Relaxed structures: Cmc21 Gd3GaO6(110) on Pna21 MgSiN2(010)

2 cells of Gd3GaO6(110) on 3 of MgSiN2(010), with [001] along [100]; the film is strained by +4.5% and −3.4% in the plane and −0.6% along its normal. The learned potential PET-MAD placed the film on the substrate, for up to three pairs of terminations. DFT then relaxed up to 6 Å on each side of the interface, with the rest of the substrate held and the rest of the film rigid, and the same atoms of each slab alone.

The interface (12 Ga, 36 Gd, 36 Mg, 72 N, 72 O and 36 Si atoms), relaxed in r2SCAN+rVV10:
264
Lattice="0 5.2609 0 -14.9217 0 0 0 0 53.76" pbc="T T F"
N -12.028 2.103 7.406
N -7.054 2.103 7.406
N -2.08 2.103 7.406
Mg -10.006 2.171 7.563
Mg -5.032 2.171 7.563
Mg -0.058 2.171 7.563
N -14.2 0.272 7.802
N -9.226 0.272 7.802
N -4.252 0.272 7.802
Si -12.575 0.647 7.899
Si -7.601 0.647 7.899
Si -2.627 0.647 7.899
N -11.72 4.99 9.03
N -6.746 4.99 9.03
N -1.772 4.99 9.03
Mg -12.447 3.116 9.14
Mg -7.473 3.116 9.14
Mg -2.499 3.116 9.14
Si -9.989 4.886 9.202
Si -5.016 4.886 9.202
Si -0.042 4.886 9.202
N -14.544 3.203 9.383
N -9.571 3.203 9.383
N -4.597 3.203 9.383
N -14.539 0.575 10.622
N -9.565 0.575 10.622
N -4.591 0.575 10.622
Si -10.015 2.266 10.8
Si -5.042 2.266 10.8
Si -0.068 2.266 10.8
Mg -12.431 0.452 10.865
Mg -7.457 0.452 10.865
Mg -2.483 0.452 10.865
N -11.742 2.385 10.993
N -6.768 2.385 10.993
N -1.794 2.385 10.993
N -14.225 2.888 12.227
N -9.251 2.888 12.227
N -4.277 2.888 12.227
Si -12.499 3 12.422
Si -7.525 3 12.422
Si -2.551 3 12.422
Mg -9.95 4.82 12.405
Mg -4.976 4.82 12.405
Mg -0.003 4.82 12.405
N -12.052 4.688 12.615
N -7.078 4.688 12.615
N -2.104 4.688 12.615
N -12.052 2.057 13.835
N -7.078 2.057 13.835
N -2.104 2.057 13.835
Si -12.499 0.37 14.028
Si -7.525 0.37 14.028
Si -2.551 0.37 14.028
Mg -9.95 2.189 14.044
Mg -4.976 2.189 14.044
Mg -0.003 2.189 14.044
N -14.228 0.257 14.22
N -9.254 0.257 14.22
N -4.28 0.257 14.22
N -11.741 5.004 15.452
N -6.767 5.004 15.452
N -1.793 5.004 15.452
Mg -12.437 3.072 15.628
Mg -7.463 3.072 15.628
Mg -2.489 3.072 15.628
Si -10.012 4.891 15.645
Si -5.038 4.891 15.645
Si -0.065 4.891 15.645
N -14.539 3.204 15.838
N -9.565 3.204 15.838
N -4.591 3.204 15.838
N -14.539 0.573 17.058
N -9.565 0.573 17.058
N -4.591 0.573 17.058
Mg -12.437 0.441 17.267
Mg -7.463 0.441 17.267
Mg -2.489 0.441 17.267
Si -10.012 2.261 17.25
Si -5.038 2.261 17.25
Si -0.065 2.261 17.25
N -11.741 2.373 17.443
N -6.767 2.373 17.443
N -1.793 2.373 17.443
N -14.228 2.888 18.675
N -9.254 2.888 18.675
N -4.28 2.888 18.675
Si -12.499 3 18.867
Si -7.525 3 18.867
Si -2.551 3 18.867
Mg -9.95 4.82 18.851
Mg -4.976 4.82 18.851
Mg -0.003 4.82 18.851
N -12.052 4.688 19.06
N -7.078 4.688 19.06
N -2.104 4.688 19.06
N -12.052 2.057 20.28
N -7.078 2.057 20.28
N -2.104 2.057 20.28
Si -12.499 0.368 20.493
Si -7.539 0.362 20.471
Si -2.54 0.379 20.456
Mg -14.896 2.208 20.485
Mg -9.962 2.18 20.501
Mg -4.984 2.178 20.487
N -4.271 0.245 20.64
N -9.268 0.235 20.695
N -14.225 0.289 20.665
Mg -2.47 3.139 21.948
N -6.773 4.982 21.878
N -1.761 5.037 21.871
Si -5.049 4.88 22.048
N -11.775 5.015 21.956
Mg -12.394 3.035 22.149
Mg -7.496 3.066 22.103
Si -10.05 4.877 22.129
Si -0.023 4.944 22.113
N -14.507 3.249 22.228
N -9.621 3.171 22.338
N -4.571 3.205 22.294
N -4.573 0.574 23.409
N -9.594 0.529 23.544
N -14.547 0.645 23.552
Mg -2.499 0.592 23.565
Mg -7.506 0.46 23.677
Si -5.05 2.207 23.676
Si 0 2.357 23.667
Si -10.01 2.215 23.776
N -1.759 2.439 23.776
N -6.745 2.335 23.915
Mg -12.437 0.393 23.952
N -11.73 2.337 24.101
Si -2.695 3.388 24.756
N -14.278 3.154 25.006
N -4.21 2.789 25.111
Mg -5.004 4.762 25.123
N -9.172 2.751 25.189
Si -7.461 3.065 25.334
N -7.028 4.706 25.322
N -2.338 4.865 25.311
Si -12.629 3.168 25.371
Mg -9.776 4.665 25.363
Mg -0.256 4.933 25.486
N -11.883 4.649 25.819
O -4.97 0.369 26.822
O -12.628 2.205 26.826
O -6.987 2.446 26.808
Ga -6.997 0.579 26.916
O -8.919 0.171 27.019
O -0.767 0.819 27.047
Gd -2.999 1.336 26.966
Gd -10.455 1.72 27.012
Ga -14.301 1.804 27.668
O -14.585 3.539 27.981
Gd -12.46 4.312 28.373
O -2.929 2.97 28.499
Gd -4.896 4.163 28.473
O -10.438 3.11 28.628
O -6.774 0.243 28.897
O -3.268 0.308 28.939
O -10.849 0.488 28.92
Gd -1.202 4.549 29.096
Gd -8.879 4.596 29.123
O -13.965 0.722 29.167
O -5.25 3.075 30.394
O -12.695 3.212 30.376
Gd -3.061 1.882 30.535
Gd -10.61 1.932 30.561
O -8.502 3.083 30.818
O -1.1 3.101 30.82
O -8.901 0.498 31.032
O -1.349 0.499 31.027
Gd -6.906 1.579 31.129
Gd -14.326 1.676 31.2
O -4.812 0.611 31.749
O -12.258 0.66 31.814
Ga -4.971 4.071 31.949
Ga -12.424 4.12 31.957
O -10.875 3.214 32.533
O -3.414 3.214 32.533
Gd -8.864 4.293 32.682
Gd -1.403 4.293 32.682
O -13.714 3.308 33.038
O -6.253 3.308 33.038
O -14.681 0.67 33.521
O -7.22 0.67 33.521
Gd -12.04 1.695 33.883
Gd -4.579 1.695 33.883
O -10.056 0.591 34.036
O -2.595 0.591 34.036
Ga -8.506 1.47 34.63
Ga -1.046 1.47 34.63
O -8.636 3.292 34.762
O -1.175 3.292 34.762
Gd -14.023 4.301 35.325
Gd -6.562 4.301 35.325
O -12.043 3.106 35.563
O -4.582 3.106 35.563
O -12.398 0.458 35.727
O -4.937 0.458 35.727
Gd -10.365 4.523 36.028
Gd -2.904 4.523 36.028
O -8.253 0.523 36.212
O -0.792 0.523 36.212
O -14.348 3.169 37.274
O -6.887 3.169 37.274
Gd -12.214 1.905 37.465
Gd -4.753 1.905 37.465
O -10.171 3.089 37.765
O -2.711 3.089 37.765
O -10.541 0.472 37.933
O -3.08 0.472 37.933
Gd -8.55 1.63 38.167
Gd -1.089 1.63 38.167
O -13.886 0.648 38.725
O -6.426 0.648 38.725
Ga -14.081 4.101 38.858
Ga -6.62 4.101 38.858
O -12.531 3.214 39.457
O -5.071 3.214 39.457
Gd -10.521 4.293 39.605
Gd -3.06 4.293 39.605
O -7.91 3.308 39.962
O -0.449 3.308 39.962
O -8.876 0.67 40.445
O -1.415 0.67 40.445
Gd -13.697 1.695 40.807
Gd -6.236 1.695 40.807
O -11.712 0.591 40.96
O -4.251 0.591 40.96
Ga -10.163 1.47 41.553
Ga -2.702 1.47 41.553
O -10.312 3.28 41.668
O -2.852 3.28 41.668
Gd -8.196 4.276 42.254
Gd -0.736 4.276 42.254
O -13.702 3.114 42.433
O -6.242 3.114 42.433
O -14.021 0.458 42.654
O -6.561 0.458 42.654
Gd -12.035 4.533 42.898
Gd -4.574 4.533 42.898
O -9.908 0.474 43.075
O -2.447 0.474 43.075
O -8.44 3.106 44.15
O -0.979 3.106 44.15
Gd -13.918 1.86 44.411
Gd -6.457 1.86 44.411
O -11.838 2.993 44.476
O -4.377 2.993 44.476
Gd -10.001 1.687 44.916
Gd -2.54 1.687 44.916
O -12.084 0.45 45.019
O -4.623 0.45 45.019
O -8.146 0.588 45.498
O -0.685 0.588 45.498
Ga -8.258 4.064 45.833
Ga -0.797 4.064 45.833
O -14.07 3.335 46.267
O -6.609 3.335 46.267
Gd -12.027 4.059 46.274
Gd -4.567 4.059 46.274
O -9.898 3.461 46.506
O -2.437 3.461 46.506

The strained slab of Cmc21 Gd3GaO6(110) alone (12 Ga, 36 Gd and 72 O atoms), relaxed in r2SCAN+rVV10:
120
Lattice="0 5.2609 0 -14.9217 0 0 0 0 33.6" pbc="T T F"
O -12.679 0.817 6.946
O -5.218 0.817 6.946
Gd -10.527 1.438 7.141
Gd -3.066 1.438 7.141
O -8.477 0.673 7.163
O -1.016 0.673 7.163
Ga -14.311 1.412 7.634
Ga -6.85 1.412 7.634
O -14.445 3.191 7.977
O -6.984 3.191 7.977
O -10.501 3.068 8.467
O -3.04 3.068 8.467
Gd -12.564 4.291 8.556
Gd -5.103 4.291 8.556
O -10.708 0.363 8.957
O -3.248 0.363 8.957
Gd -8.653 4.481 9.072
Gd -1.193 4.481 9.072
O -14.12 0.485 9.328
O -6.659 0.485 9.328
O -12.672 3.137 10.463
O -5.211 3.137 10.463
Gd -10.552 1.889 10.591
Gd -3.091 1.889 10.591
O -8.571 3.065 10.854
O -1.111 3.065 10.854
O -8.87 0.454 11.061
O -1.409 0.454 11.061
Gd -14.372 1.626 11.266
Gd -6.911 1.626 11.266
O -12.24 0.635 11.838
O -4.779 0.635 11.838
Ga -12.412 4.096 12.02
Ga -4.951 4.096 12.02
O -10.87 3.205 12.584
O -3.409 3.205 12.584
Gd -8.859 4.285 12.732
Gd -1.398 4.285 12.732
O -13.709 3.3 13.089
O -6.248 3.3 13.089
O -14.675 0.662 13.572
O -7.215 0.662 13.572
Gd -12.035 1.687 13.934
Gd -4.574 1.687 13.934
O -10.05 0.583 14.087
O -2.589 0.583 14.087
Ga -8.501 1.461 14.68
Ga -1.04 1.461 14.68
O -8.631 3.284 14.813
O -1.17 3.284 14.813
Gd -14.018 4.292 15.376
Gd -6.557 4.292 15.376
O -12.037 3.097 15.613
O -4.577 3.097 15.613
O -12.392 0.45 15.777
O -4.931 0.45 15.777
Gd -10.36 4.515 16.078
Gd -2.899 4.515 16.078
O -8.247 0.514 16.263
O -0.787 0.514 16.263
O -14.343 3.161 17.325
O -6.882 3.161 17.325
Gd -12.209 1.897 17.516
Gd -4.748 1.897 17.516
O -10.166 3.08 17.816
O -2.705 3.08 17.816
O -10.536 0.464 17.983
O -3.075 0.464 17.983
Gd -8.544 1.622 18.218
Gd -1.083 1.622 18.218
O -13.881 0.639 18.776
O -6.42 0.639 18.776
Ga -14.075 4.093 18.908
Ga -6.614 4.093 18.908
O -12.526 3.205 19.508
O -5.065 3.205 19.508
Gd -10.515 4.285 19.656
Gd -3.054 4.285 19.656
O -7.904 3.3 20.012
O -0.444 3.3 20.012
O -8.871 0.662 20.495
O -1.41 0.662 20.495
Gd -13.691 1.687 20.857
Gd -6.231 1.687 20.857
O -11.707 0.583 21.011
O -4.246 0.583 21.011
Ga -10.158 1.461 21.604
Ga -2.697 1.461 21.604
O -10.307 3.271 21.719
O -2.846 3.271 21.719
Gd -8.191 4.268 22.305
Gd -0.73 4.268 22.305
O -13.697 3.105 22.483
O -6.236 3.105 22.483
O -14.016 0.45 22.705
O -6.555 0.45 22.705
Gd -12.03 4.524 22.949
Gd -4.569 4.524 22.949
O -9.902 0.466 23.126
O -2.442 0.466 23.126
O -8.435 3.098 24.201
O -0.974 3.098 24.201
Gd -13.912 1.852 24.462
Gd -6.451 1.852 24.462
O -11.833 2.984 24.526
O -4.372 2.984 24.526
Gd -9.995 1.678 24.966
Gd -2.534 1.678 24.966
O -12.079 0.442 25.069
O -4.618 0.442 25.069
O -8.14 0.58 25.549
O -0.68 0.58 25.549
Ga -8.253 4.056 25.884
Ga -0.792 4.056 25.884
O -14.064 3.326 26.317
O -6.604 3.326 26.317
Gd -12.022 4.051 26.325
Gd -4.561 4.051 26.325
O -9.892 3.452 26.557
O -2.431 3.452 26.557

The interface (12 Ga, 36 Gd, 36 Mg, 72 N, 72 O and 36 Si atoms), relaxed in r2SCAN+rVV10:
264
Lattice="0 5.2609 0 -14.9217 0 0 0 0 53.76" pbc="T T F"
N -14.253 2.891 7.405
N -9.279 2.891 7.405
N -4.306 2.891 7.405
Mg -9.999 4.757 7.56
Mg -5.025 4.757 7.56
Mg -0.051 4.757 7.56
N -12.012 4.677 7.826
N -7.038 4.677 7.826
N -2.064 4.677 7.826
Si -12.716 3.144 7.884
Si -7.742 3.144 7.884
Si -2.768 3.144 7.884
N -12.038 2.048 9.008
N -7.064 2.048 9.008
N -2.09 2.048 9.008
Si -12.505 0.367 9.194
Si -7.532 0.367 9.194
Si -2.558 0.367 9.194
Mg -9.982 2.175 9.177
Mg -5.009 2.175 9.177
Mg -0.035 2.175 9.177
N -14.232 0.256 9.379
N -9.258 0.256 9.379
N -4.284 0.256 9.379
N -11.746 5.019 10.632
N -6.772 5.019 10.632
N -1.798 5.019 10.632
Mg -12.438 3.079 10.832
Mg -7.464 3.079 10.832
Mg -2.49 3.079 10.832
Si -10.015 4.893 10.812
Si -5.041 4.893 10.812
Si -0.067 4.893 10.812
N -14.549 3.203 11.006
N -9.575 3.203 11.006
N -4.601 3.203 11.006
N -14.541 0.576 12.225
N -9.567 0.576 12.225
N -4.593 0.576 12.225
Mg -12.437 0.441 12.44
Mg -7.463 0.441 12.44
Mg -2.489 0.441 12.44
Si -10.012 2.261 12.423
Si -5.038 2.261 12.423
Si -0.065 2.261 12.423
N -11.741 2.373 12.615
N -6.767 2.373 12.615
N -1.793 2.373 12.615
N -14.228 2.888 13.848
N -9.254 2.888 13.848
N -4.28 2.888 13.848
Si -12.499 3 14.04
Si -7.525 3 14.04
Si -2.551 3 14.04
Mg -9.95 4.82 14.023
Mg -4.976 4.82 14.023
Mg -0.003 4.82 14.023
N -12.052 4.688 14.233
N -7.078 4.688 14.233
N -2.104 4.688 14.233
N -12.052 2.057 15.453
N -7.078 2.057 15.453
N -2.104 2.057 15.453
Si -12.499 0.37 15.645
Si -7.525 0.37 15.645
Si -2.551 0.37 15.645
Mg -9.95 2.189 15.662
Mg -4.976 2.189 15.662
Mg -0.003 2.189 15.662
N -14.228 0.257 15.838
N -9.254 0.257 15.838
N -4.28 0.257 15.838
N -11.741 5.004 17.07
N -6.767 5.004 17.07
N -1.793 5.004 17.07
Mg -12.437 3.072 17.246
Mg -7.463 3.072 17.246
Mg -2.489 3.072 17.246
Si -10.012 4.891 17.263
Si -5.038 4.891 17.263
Si -0.065 4.891 17.263
N -14.539 3.204 17.455
N -9.565 3.204 17.455
N -4.591 3.204 17.455
N -14.539 0.573 18.675
N -9.565 0.573 18.675
N -4.591 0.573 18.675
Mg -12.437 0.441 18.885
Mg -7.463 0.441 18.885
Mg -2.489 0.441 18.885
Si -10.012 2.261 18.868
Si -5.038 2.261 18.868
Si -0.065 2.261 18.868
N -11.741 2.373 19.06
N -6.767 2.373 19.06
N -1.793 2.373 19.06
N -14.228 2.888 20.293
N -9.254 2.888 20.293
N -4.28 2.888 20.293
Si -12.509 3.001 20.484
Si -7.52 3.013 20.454
Si -2.547 2.991 20.509
Mg -9.951 4.82 20.465
Mg -4.96 4.835 20.482
Mg -0.01 4.803 20.472
N -7.088 4.7 20.627
N -12.048 4.686 20.698
N -2.096 4.683 20.703
N -7.029 2.076 21.839
N -12.103 2.057 21.905
N -2.107 2.058 21.949
Si -7.515 0.411 22.006
Si -12.51 0.36 22.119
Si -2.53 0.353 22.131
Mg 0 2.13 22.126
Mg -10.019 2.189 22.066
Mg -4.897 2.234 22.176
N -14.233 0.166 22.32
N -9.245 0.297 22.274
N -4.255 0.266 22.303
N -6.742 5 23.38
Mg -7.56 3.186 23.471
N -1.78 4.996 23.589
N -11.741 5.053 23.558
Mg -12.472 3.109 23.701
Si -10.023 4.92 23.707
Si -5.043 4.952 23.734
N -9.579 3.235 23.81
Si -0.051 4.774 23.753
Mg -2.391 3.047 23.921
N -14.569 3.057 23.982
N -4.508 3.31 24.045
Mg -7.515 0.704 24.915
N -9.521 0.588 25.122
N -4.78 0.714 25.105
N -14.432 0.331 25.181
Si -10.013 2.272 25.179
N -6.984 2.514 25.206
Mg -2.734 0.549 25.305
Si -5.308 2.342 25.257
Si -14.919 1.963 25.359
N -11.687 2.429 25.424
Mg -12.368 0.524 25.478
N -1.631 2.226 25.8
O -13.947 2.471 26.73
O -9.505 2.85 26.652
O -5.173 2.9 26.875
O -2.556 4.786 26.948
Ga -11.949 3.339 27.031
Gd -0.475 4.148 27.019
Gd -7.556 3.682 27.069
O -12.005 5.152 27.344
Ga -4.009 4.008 27.734
Gd -9.85 1.183 28.238
O -7.809 0.12 28.465
O -4.56 0.261 28.457
Gd -2.392 1.347 28.465
O -0.384 0.216 28.706
O -11.602 2.661 28.763
O -8.091 2.667 28.899
O -0.722 2.833 28.903
Gd -13.675 1.624 29.032
Gd -6.038 1.582 29.167
O -3.895 2.898 29.242
O -10.116 0.278 30.302
O -2.576 0.284 30.421
Gd -7.968 4.251 30.513
Gd -0.506 4.265 30.578
O -13.377 0.208 30.814
O -6.044 0.204 30.883
O -13.664 2.847 30.947
O -6.22 2.886 31
Gd -11.76 4.01 31.115
Gd -4.277 4.093 31.15
O -9.686 3.029 31.73
O -2.202 3.056 31.808
Ga -9.835 1.217 31.902
Ga -2.364 1.261 31.961
O -8.284 0.366 32.519
O -0.823 0.366 32.519
Gd -13.734 1.446 32.667
Gd -6.273 1.446 32.667
O -11.123 0.461 33.024
O -3.663 0.461 33.024
O -12.09 3.083 33.507
O -4.629 3.083 33.507
Gd -9.449 4.108 33.869
Gd -1.988 4.108 33.869
O -7.465 3.004 34.022
O -0.004 3.004 34.022
Ga -13.376 3.882 34.615
Ga -5.916 3.882 34.615
O -13.506 0.444 34.748
O -6.045 0.444 34.748
Gd -11.432 1.453 35.311
Gd -3.971 1.453 35.311
O -9.452 0.258 35.549
O -1.991 0.258 35.549
O -9.807 2.871 35.712
O -2.346 2.871 35.712
Gd -7.774 1.675 36.013
Gd -0.314 1.675 36.013
O -13.123 2.936 36.198
O -5.662 2.936 36.198
O -11.757 0.321 37.26
O -4.297 0.321 37.26
Gd -9.624 4.318 37.451
Gd -2.163 4.318 37.451
O -7.581 0.241 37.751
O -0.12 0.241 37.751
O -7.951 2.885 37.919
O -0.49 2.885 37.919
Gd -13.42 4.043 38.153
Gd -5.959 4.043 38.153
O -11.296 3.061 38.711
O -3.835 3.061 38.711
Ga -11.49 1.253 38.843
Ga -4.029 1.253 38.843
O -9.941 0.366 39.443
O -2.48 0.366 39.443
Gd -7.93 1.446 39.591
Gd -0.469 1.446 39.591
O -12.78 0.461 39.947
O -5.319 0.461 39.947
O -13.746 3.083 40.431
O -6.286 3.083 40.431
Gd -11.106 4.108 40.793
Gd -3.645 4.108 40.793
O -9.121 3.004 40.946
O -1.661 3.004 40.946
Ga -7.572 3.882 41.539
Ga -0.111 3.882 41.539
O -7.722 0.432 41.654
O -0.261 0.432 41.654
Gd -13.066 1.428 42.24
Gd -5.606 1.428 42.24
O -11.112 0.266 42.419
O -3.651 0.266 42.419
O -11.431 2.871 42.64
O -3.97 2.871 42.64
Gd -9.445 1.685 42.884
Gd -1.984 1.685 42.884
O -14.778 2.887 43.061
O -7.317 2.887 43.061
O -13.31 0.258 44.136
O -5.849 0.258 44.136
Gd -11.327 4.273 44.397
Gd -3.866 4.273 44.397
O -9.248 0.145 44.461
O -1.787 0.145 44.461
Gd -14.871 4.1 44.901
Gd -7.41 4.1 44.901
O -9.493 2.863 45.005
O -2.032 2.863 45.005
O -13.016 3.001 45.484
O -5.555 3.001 45.484
Ga -13.128 1.216 45.819
Ga -5.667 1.216 45.819
O -11.479 0.487 46.253
O -4.018 0.487 46.253
Gd -9.437 1.211 46.26
Gd -1.976 1.211 46.26
O -14.768 0.613 46.492
O -7.307 0.613 46.492
